Relaxed structures from a DFT study of the aqueous cleavage of the Si-N bond of SiH3-NHSiH3 (a cluster model of hydrogen-rich nitride or polysilazane) by HF; 3 further explicit waters

They can include metastable forms and fragments. Learned potentials proposed many of the starting structures.

The reactants' complex (1 F, 14 H, 1 N, 3 O and 2 Si atoms, singlet), relaxed in B3LYP-D4 in a continuum of water:
21
pbc="F F F"
Si 2.37 -0.745 -1.501
N 0.654 -1.078 -1.488
Si -0.161 -2.12 -0.344
F 0.909 2.263 0.994
O -0.891 1.176 2.809
O -2.632 0.946 0.685
O -0.463 1.51 -0.826
H 3.161 -1.821 -2.155
H 2.798 -0.622 -0.088
H 2.613 0.524 -2.227
H 0.248 -1.128 -2.429
H 0.322 -1.757 1.008
H -1.621 -1.893 -0.453
H 0.112 -3.563 -0.577
H -1.15 1.817 3.489
H 0.34 1.947 0.184
H -0.181 1.62 2.299
H -2.106 0.976 1.522
H -2.895 0.019 0.583
H -1.325 1.297 -0.374
H -0.102 0.633 -1.111

The products' complex (1 F, 14 H, 1 N, 3 O and 2 Si atoms, singlet), relaxed in B3LYP-D4 in a continuum of water:
21
pbc="F F F"
Si 1.219 -1.938 -1.176
N 1.716 -1.623 0.471
Si 0.58 2.15 0.964
F 1.035 3.734 0.503
O -1.946 0.267 -1.924
O 0.045 0.254 1.594
O -2.405 -0.416 0.7
H 1.268 -0.653 -1.909
H -0.168 -2.456 -1.13
H 2.071 -2.927 -1.889
H 1.678 -2.43 1.099
H -0.579 2.564 1.784
H 1.867 1.812 1.61
H 0.333 1.664 -0.413
H 0.647 -0.456 1.208
H -2.582 0.891 -2.306
H -3.104 0.149 1.063
H -1.111 0.763 -1.886
H -0.879 0.002 1.315
H -2.327 -0.153 -0.251
H 2.642 -1.198 0.573

An intermediate (1 F, 14 H, 1 N, 3 O and 2 Si atoms, singlet), relaxed in B3LYP-D4 in a continuum of water:
21
pbc="F F F"
Si 0.444 -1.453 -2.642
N -0.547 -0.276 -1.748
Si 0.498 1.22 -0.688
F 1.335 2.441 0.237
O -0.319 -0.596 2.747
O -1.87 -1.398 0.603
O 0.785 1.942 2.884
H 1.108 -2.306 -1.634
H -0.401 -2.275 -3.539
H 1.441 -0.698 -3.433
H -1.223 0.2 -2.357
H -0.819 1.559 -0.109
H 0.886 1.786 -1.999
H 1.305 0.113 -0.126
H 0.447 -1.185 2.834
H 1.014 2.24 1.979
H 0.147 2.596 3.209
H -1.304 -1.112 1.36
H -1.884 -2.365 0.654
H 0.062 0.316 2.775
H -1.105 -0.748 -1.009
